Relaxed structures from a DFT study of an adlayer of NH2 on Si-terminated ZrSi2(021) (axes c < a < b)

They can include metastable forms and reference structures, such as a clean host or a free molecule. Learned potentials proposed many of the starting structures, and made any amorphous part.

A slab (H26N13Si36Zr18), relaxed in rev-vdW-DF2 with the first 30 atoms held:
93
Lattice="9.9472 0 0 -3.7619 9.2084 0 0 0 25" pbc="T T F"
Si 2.498 0.55 6
Si 4.559 3.619 6
Si 6.621 6.689 6
Si 7.399 1.712 6.352
Si -0.487 4.781 6.352
Si 1.575 7.851 6.352
Zr 9.669 0.187 7.045
Zr 1.783 3.256 7.045
Zr 3.845 6.326 7.045
Zr 4.782 1.242 7.301
Zr 6.844 4.311 7.301
Zr -1.041 7.381 7.301
Si -0.833 2.787 7.994
Si 1.229 5.856 7.994
Si 3.291 8.926 7.994
Si 2.007 0.879 8.345
Si 4.068 3.949 8.345
Si 6.13 7.018 8.345
Si 5.917 2.707 9.291
Si -1.969 5.777 9.291
Si 0.093 8.846 9.291
Si 8.756 0.8 9.642
Si 0.871 3.869 9.642
Si 2.932 6.939 9.642
Zr 3.141 2.345 10.335
Zr 5.202 5.414 10.335
Zr -2.683 8.484 10.335
Zr 6.14 0.33 10.591
Zr 8.202 3.4 10.591
Zr 0.316 6.469 10.591
Si 0.514 1.898 11.241
Si 2.548 4.912 11.289
Si 4.655 8.059 11.262
Si 5.422 2.989 11.63
Si -2.408 6.075 11.624
Si -0.416 9.164 11.692
Si 1.429 8.023 12.628
Si 7.163 1.816 12.739
Si -0.685 4.889 12.722
Si 2.171 2.988 12.932
Si 4.284 6.041 12.923
Si -3.53 9.084 12.889
Zr 6.583 4.408 13.519
Zr 4.397 1.451 13.73
Zr -0.385 2.444 13.779
Zr 1.654 5.66 13.767
Zr -1.244 7.44 13.769
Zr 3.796 8.644 13.913
Si 6.078 7.038 14.203
Si 3.902 4.155 14.441
Si 0.86 8.288 15.328
N 2.567 7.649 15.547
N 0.394 1.21 15.645
H 2.726 6.629 15.628
Si 1.853 0.123 15.658
H 9.556 0.556 15.722
H 2.407 2.42 15.724
N 7.555 1.123 15.803
N 2.957 1.555 15.76
H 8.27 1.868 15.813
Si 5.972 2.032 15.764
Si -0.499 4.354 15.816
N 5.279 7.548 15.757
N 6.591 3.751 15.88
N -1.336 5.983 15.867
N 1.122 5.117 16.031
H -2.33 5.926 16.097
H 5.81 4.34 16.227
H 4.831 6.729 16.187
N 3.969 4.468 16.256
H 1.761 4.411 16.406
H 5.953 7.925 16.449
H 3.012 8.003 16.402
H 0.39 1.765 16.517
H 3.555 1.622 16.591
H 7.343 3.857 16.572
H -0.875 6.559 16.586
H 7.694 0.638 16.702
H 3.344 5.124 16.717
H 1.072 5.9 16.704
H 4.138 3.68 16.897
N 0.599 8.075 17.154
N -2.307 8.734 17.327
N 5.373 1.924 17.468
N -0.616 3.66 17.494
H -0.171 8.563 17.616
H -1.934 7.881 17.736
H 5.119 1 17.823
H 8.659 2.944 17.768
H 1.419 8.083 17.767
H 1.178 0.176 18.066
H 5.879 2.444 18.189
H -0.429 4.261 18.302

A slab (H26N13Si36Zr18), relaxed in rev-vdW-DF2 with the first 30 atoms held:
93
Lattice="9.9472 0 0 -3.7619 9.2084 0 0 0 25" pbc="T T F"
Si 2.498 0.55 6
Si 4.559 3.619 6
Si 6.621 6.689 6
Si 7.399 1.712 6.352
Si -0.487 4.781 6.352
Si 1.575 7.851 6.352
Zr 9.669 0.187 7.045
Zr 1.783 3.256 7.045
Zr 3.845 6.326 7.045
Zr 4.782 1.242 7.301
Zr 6.844 4.311 7.301
Zr -1.041 7.381 7.301
Si -0.833 2.787 7.994
Si 1.229 5.856 7.994
Si 3.291 8.926 7.994
Si 2.007 0.879 8.345
Si 4.068 3.949 8.345
Si 6.13 7.018 8.345
Si 5.917 2.707 9.291
Si -1.969 5.777 9.291
Si 0.093 8.846 9.291
Si 8.756 0.8 9.642
Si 0.871 3.869 9.642
Si 2.932 6.939 9.642
Zr 3.141 2.345 10.335
Zr 5.202 5.414 10.335
Zr -2.683 8.484 10.335
Zr 6.14 0.33 10.591
Zr 8.202 3.4 10.591
Zr 0.316 6.469 10.591
Si 0.51 1.886 11.255
Si 2.554 4.921 11.282
Si 4.67 8.049 11.273
Si 5.4 3.01 11.632
Si -2.407 6.086 11.627
Si -0.438 9.159 11.698
Si 1.409 8.017 12.596
Si 7.167 1.873 12.685
Si -0.685 4.883 12.725
Si 2.17 3 12.934
Si -3.561 9.083 12.907
Si 4.295 6.055 12.961
Zr 6.589 4.439 13.522
Zr 4.388 1.427 13.707
Zr -0.384 2.439 13.802
Zr 1.659 5.677 13.762
Zr -1.279 7.415 13.793
Zr 3.712 8.711 13.767
Si 3.93 4.095 14.39
Si 5.96 7.084 14.465
Si 0.99 8.22 15.28
H 2.989 6.612 15.507
N 2.757 7.622 15.494
H 9.603 0.4 15.562
N 0.397 1.109 15.634
Si 1.921 0.112 15.7
N 7.61 1.077 15.744
N 2.985 1.561 15.75
Si 6.015 1.988 15.707
H 2.413 2.413 15.73
N 6.65 3.701 15.842
N -1.271 5.945 15.837
H 8.32 1.821 15.854
Si -0.359 4.357 15.869
N 1.214 5.17 16.017
H -2.267 5.768 15.968
N 3.814 4.343 16.197
H 5.881 4.256 16.239
H 2.048 4.626 16.326
N 5.54 6.943 16.253
H 3.061 7.912 16.432
H 7.412 3.741 16.545
H 4.206 5.252 16.491
H 7.67 0.582 16.648
H 0.301 1.527 16.569
H 3.601 1.633 16.569
H 1.133 6.007 16.62
H -0.95 6.545 16.61
H 5.141 7.772 16.702
H 4.172 3.603 16.813
H 6.3 6.625 16.864
N 0.755 8.023 17.075
N 5.42 1.851 17.4
N -0.844 3.832 17.542
H -0.126 8.311 17.529
N -1.898 8.899 17.475
H 5.139 0.914 17.706
H 1.525 7.941 17.742
H -2.598 8.208 17.746
H -0.488 2.938 17.887
H 1.788 0.487 18.117
H 5.972 2.309 18.129
H -0.709 4.521 18.29

A slab (H26N13Si36Zr18), relaxed in rev-vdW-DF2 with the first 30 atoms held:
93
Lattice="9.9472 0 0 -3.7619 9.2084 0 0 0 25" pbc="T T F"
Si 2.498 0.55 6
Si 4.559 3.619 6
Si 6.621 6.689 6
Si 7.399 1.712 6.352
Si -0.487 4.781 6.352
Si 1.575 7.851 6.352
Zr 9.669 0.187 7.045
Zr 1.783 3.256 7.045
Zr 3.845 6.326 7.045
Zr 4.782 1.242 7.301
Zr 6.844 4.311 7.301
Zr -1.041 7.381 7.301
Si -0.833 2.787 7.994
Si 1.229 5.856 7.994
Si 3.291 8.926 7.994
Si 2.007 0.879 8.345
Si 4.068 3.949 8.345
Si 6.13 7.018 8.345
Si 5.917 2.707 9.291
Si -1.969 5.777 9.291
Si 0.093 8.846 9.291
Si 8.756 0.8 9.642
Si 0.871 3.869 9.642
Si 2.932 6.939 9.642
Zr 3.141 2.345 10.335
Zr 5.202 5.414 10.335
Zr -2.683 8.484 10.335
Zr 6.14 0.33 10.591
Zr 8.202 3.4 10.591
Zr 0.316 6.469 10.591
Si 0.512 1.898 11.247
Si 2.549 4.911 11.287
Si 4.655 8.059 11.261
Si 5.422 2.99 11.63
Si -2.408 6.073 11.623
Si -0.416 9.163 11.689
Si 1.432 8.024 12.623
Si 7.164 1.819 12.735
Si -0.684 4.884 12.723
Si 2.167 2.987 12.937
Si 4.286 6.042 12.923
Si -3.528 9.087 12.89
Zr 6.583 4.406 13.524
Zr 4.397 1.446 13.722
Zr -0.392 2.443 13.796
Zr 1.656 5.664 13.76
Zr -1.244 7.439 13.761
Zr 3.8 8.65 13.908
Si 6.078 7.039 14.205
Si 3.899 4.151 14.44
Si 0.871 8.284 15.315
N 2.577 7.643 15.537
H 2.752 6.623 15.598
Si 1.868 0.105 15.653
H 9.559 0.545 15.738
N 0.403 1.191 15.652
Si 5.977 2.036 15.749
H 2.418 2.41 15.718
N 7.564 1.129 15.791
N 2.961 1.541 15.765
H 8.265 1.889 15.846
Si -0.52 4.375 15.826
N 5.289 7.541 15.767
N 6.598 3.747 15.869
N -1.336 6.002 15.858
N 1.123 5.106 16.011
H -2.324 5.942 16.115
H 5.82 4.335 16.214
H 4.837 6.722 16.192
N 3.948 4.443 16.252
H 1.775 4.396 16.353
H 3.017 7.987 16.399
H 0.434 1.717 16.536
H 5.967 7.908 16.459
H 3.568 1.615 16.59
H 7.332 3.805 16.599
H -0.857 6.584 16.561
H 7.683 0.636 16.689
H 3.349 5.111 16.73
H 1.1 5.88 16.697
H 4.165 3.671 16.898
N 0.612 8.073 17.143
N -2.293 8.71 17.324
N 5.38 1.928 17.455
N -0.917 3.845 17.527
H -0.151 8.567 17.609
H -1.909 7.856 17.723
H 5.137 0.998 17.805
H -0.673 2.905 17.84
H 1.434 8.073 17.754
H 1.223 0.149 18.077
H 5.942 2.419 18.156
H -0.717 4.499 18.29

A slab (H28N14Si36Zr18), relaxed in rev-vdW-DF2 with the first 30 atoms held:
96
Lattice="9.9472 0 0 -3.7619 9.2084 0 0 0 25" pbc="T T F"
Si 2.498 0.55 6
Si 4.559 3.619 6
Si 6.621 6.689 6
Si 7.399 1.712 6.352
Si -0.487 4.781 6.352
Si 1.575 7.851 6.352
Zr 9.669 0.187 7.045
Zr 1.783 3.256 7.045
Zr 3.845 6.326 7.045
Zr 4.782 1.242 7.301
Zr 6.844 4.311 7.301
Zr -1.041 7.381 7.301
Si -0.833 2.787 7.994
Si 1.229 5.856 7.994
Si 3.291 8.926 7.994
Si 2.007 0.879 8.345
Si 4.068 3.949 8.345
Si 6.13 7.018 8.345
Si 5.917 2.707 9.291
Si -1.969 5.777 9.291
Si 0.093 8.846 9.291
Si 8.756 0.8 9.642
Si 0.871 3.869 9.642
Si 2.932 6.939 9.642
Zr 3.141 2.345 10.335
Zr 5.202 5.414 10.335
Zr -2.683 8.484 10.335
Zr 6.14 0.33 10.591
Zr 8.202 3.4 10.591
Zr 0.316 6.469 10.591
Si 4.623 7.972 11.203
Si 0.483 1.898 11.287
Si 2.566 4.967 11.318
Si -2.424 6.048 11.649
Si -0.408 9.178 11.646
Si 5.408 3.1 11.733
Si 7.214 1.808 12.53
Si 1.358 8.016 12.588
Si -0.677 4.937 12.755
Si -3.671 9.016 12.847
Si 2.197 2.59 12.895
Si 4.3 5.916 12.95
Zr 3.668 8.611 13.637
Zr 4.488 1.423 13.664
Zr -1.229 7.453 13.671
Zr 6.681 4.433 13.767
Zr -0.534 2.331 13.891
H 0.578 4.135 14.11
Zr 1.876 5.906 14.094
N 1.539 3.67 14.183
Si 5.976 7.089 14.227
Si 1.701 0.664 14.467
H 9.13 0.5 14.998
Si 6.771 1.971 15.123
H 1.703 3.319 15.126
Si 0.91 8.541 15.294
N 8.17 0.731 15.387
N 2.521 7.687 15.576
N 3.847 2.675 15.667
Si 3.799 4.495 15.838
N 5.598 4.675 15.895
N -1.523 6.636 15.871
H 3.235 8.332 15.948
N 5.748 7.411 16.041
H 3.01 2.206 16.056
Si -1.05 4.804 16.07
N -0.316 3.036 16.225
N 0.697 5.427 16.174
H -2.503 6.722 16.168
H 2.587 6.839 16.173
N 1.607 0.731 16.27
H 4.605 2.4 16.322
H 5.83 5.605 16.277
H 6.18 8.294 16.331
H 8.266 0.652 16.403
H 4.793 7.378 16.4
H 5.97 4.002 16.575
H -0.992 7.183 16.574
H 0.811 1.157 16.744
H 0.631 6.317 16.684
H -1.004 2.495 16.755
H 0.547 3.017 16.789
H 1.296 4.835 16.77
H -1.804 9.134 16.792
N 6.455 2.047 16.928
N 0.514 8.581 17.084
H 3.733 0.168 17.425
H 6.094 1.236 17.435
H 6.959 2.699 17.542
N 3.221 4.48 17.56
N -1.776 4.649 17.71
H 1.257 8.379 17.758
H 3.142 5.371 18.056
H -2.185 5.484 18.131
H 3.667 3.811 18.197
H -1.219 4.164 18.416

A slab (H28N14Si36Zr18), relaxed in rev-vdW-DF2 with the first 30 atoms held:
96
Lattice="9.9472 0 0 -3.7619 9.2084 0 0 0 25" pbc="T T F"
Si 2.498 0.55 6
Si 4.559 3.619 6
Si 6.621 6.689 6
Si 7.399 1.712 6.352
Si -0.487 4.781 6.352
Si 1.575 7.851 6.352
Zr 9.669 0.187 7.045
Zr 1.783 3.256 7.045
Zr 3.845 6.326 7.045
Zr 4.782 1.242 7.301
Zr 6.844 4.311 7.301
Zr -1.041 7.381 7.301
Si -0.833 2.787 7.994
Si 1.229 5.856 7.994
Si 3.291 8.926 7.994
Si 2.007 0.879 8.345
Si 4.068 3.949 8.345
Si 6.13 7.018 8.345
Si 5.917 2.707 9.291
Si -1.969 5.777 9.291
Si 0.093 8.846 9.291
Si 8.756 0.8 9.642
Si 0.871 3.869 9.642
Si 2.932 6.939 9.642
Zr 3.141 2.345 10.335
Zr 5.202 5.414 10.335
Zr -2.683 8.484 10.335
Zr 6.14 0.33 10.591
Zr 8.202 3.4 10.591
Zr 0.316 6.469 10.591
Si 2.537 4.922 11.241
Si 4.586 7.971 11.241
Si 0.543 1.95 11.306
Si -2.411 6.058 11.63
Si -0.371 9.16 11.628
Si 5.401 3.071 11.701
Si 7.246 1.802 12.552
Si -0.678 4.951 12.74
Si 1.366 7.966 12.701
Si -3.627 9.158 12.838
Si 4.195 5.941 12.861
Si 2.261 2.994 13.044
Zr 4.507 1.394 13.606
Zr 6.589 4.46 13.68
Zr -1.281 7.545 13.684
Zr -0.467 2.559 13.842
Zr 1.715 5.543 13.854
Zr 3.677 8.646 13.897
Si 5.945 7.086 13.965
Si 1.698 0.868 14.422
H 9.178 0.841 15.073
Si 6.842 2.185 15.098
N 8.181 0.979 15.386
N 5.265 7.664 15.524
N 5.298 4.656 15.825
N -1.847 6.543 15.799
H 2.503 7.158 15.778
N 2.315 8.187 15.798
Si 0.52 8.511 15.779
N 4.247 1.083 15.918
N 0.503 5.436 15.874
H 7.087 6.554 15.933
Si -1.182 4.745 15.965
Si 3.513 5.037 16.006
H 0.44 6.456 15.959
H 5.883 8.367 15.96
H 2.588 2.89 16.055
N -0.227 3.125 16.133
N 1.322 0.604 16.178
H 3.301 1.279 16.261
H 5.409 3.747 16.299
H 4.808 7.117 16.275
H 8.236 0.748 16.382
H 5.824 5.292 16.437
H 4.917 1.575 16.541
H 0.702 3.26 16.557
H 1.082 5.063 16.635
H -1.494 7.103 16.593
H -0.741 2.447 16.696
H 2.763 8.491 16.674
H -1.894 9.156 16.748
H 0.964 1.358 16.764
N 2.754 3.612 16.762
N 6.499 2.302 16.934
H 6.961 3.115 17.38
H 6.684 1.482 17.523
N 3.738 6.073 17.498
N 0 8.184 17.503
H 3.226 3.193 17.571
N -1.751 4.661 17.674
H 2.884 6.469 17.899
H 0.107 7.257 17.922
H -2.126 5.496 18.122
H 0.283 8.886 18.193
H -1.209 4.119 18.348
H 4.228 5.591 18.261
